Relaxed structures from a DFT study of the gas-phase ligand exchange Ta(CH3)3Cl2 + Al(CH3)3 → Ta(CH3)4Cl + Al(CH3)2Cl

They can include metastable forms and fragments. Learned potentials proposed many of the starting structures.

A free molecule (4 C, 1 Cl, 12 H and 1 Ta atoms, singlet), relaxed in ωB97X-D3(BJ):
18
pbc="F F F"
Ta -0.107 0.235 0.44
C 0.404 -0.826 -1.397
H -0.105 -0.426 -2.291
H 1.493 -0.769 -1.581
H 0.134 -1.894 -1.31
C 1.155 -1.006 1.623
H 2.199 -0.929 1.268
H 0.84 -2.061 1.534
H 1.122 -0.716 2.686
C 0.749 1.934 -0.561
H 1.607 1.667 -1.196
H 1.055 2.705 0.164
H -0.033 2.373 -1.209
C -2.106 -0.429 0.009
H -2.552 0.285 -0.708
H -2.728 -0.424 0.918
H -2.131 -1.43 -0.447
Cl -0.996 1.709 2.06

The products' complex (1 Al, 6 C, 2 Cl, 18 H and 1 Ta atoms, singlet), relaxed in ωB97X-D3(BJ):
28
pbc="F F F"
Ta -1.068 0.251 0.341
C -1.79 2.093 -0.509
H -1.399 2.989 0.002
H -1.484 2.15 -1.569
H -2.89 2.115 -0.462
C -2.527 0.638 1.887
H -2.6 -0.234 2.558
H -3.525 0.841 1.472
H -2.217 1.507 2.49
C -2.51 -1.182 -0.369
H -2.269 -1.446 -1.414
H -2.528 -2.115 0.218
H -3.515 -0.733 -0.346
Cl 1.079 1.383 -0.626
Cl 0.39 -1.759 -0.472
Al 2.208 -0.537 -1.068
C 2.418 -0.678 -2.996
H 2.776 -1.68 -3.289
H 3.154 0.053 -3.374
H 1.469 -0.497 -3.528
C 0.172 0.062 2.106
H 0.163 1.011 2.669
H -0.221 -0.734 2.76
H 1.216 -0.18 1.861
C 3.642 -0.788 0.221
H 3.32 -0.668 1.268
H 4.457 -0.065 0.043
H 4.079 -1.797 0.125

The products' complex (1 Al, 6 C, 2 Cl, 18 H and 1 Ta atoms, singlet), relaxed in ωB97X-D3(BJ):
28
pbc="F F F"
Ta -0.267 0.341 1.508
C 1.37 1.661 1.007
H 1.406 1.981 -0.043
H 2.37 1.313 1.303
H 1.116 2.541 1.632
C -1.839 1.565 2.34
H -1.793 2.591 1.935
H -2.831 1.158 2.079
H -1.763 1.62 3.437
C -1.046 -1.667 1.331
H -1.431 -1.933 0.337
H -0.378 -2.469 1.675
H -1.903 -1.612 2.033
Cl -1.477 1.016 -0.549
Cl 0.646 -0.123 3.56
Al 0.143 -0.259 -1.584
C -0.817 -1.724 -2.457
H -1.453 -2.332 -1.795
H -1.465 -1.33 -3.26
H -0.102 -2.414 -2.94
C 1.315 -0.959 -0.057
H 2.255 -0.571 -0.49
H 1.206 -2.019 -0.351
H 1.543 -1.021 1.02
C 1.144 0.979 -2.722
H 1.98 0.452 -3.218
H 0.495 1.366 -3.527
H 1.575 1.85 -2.204
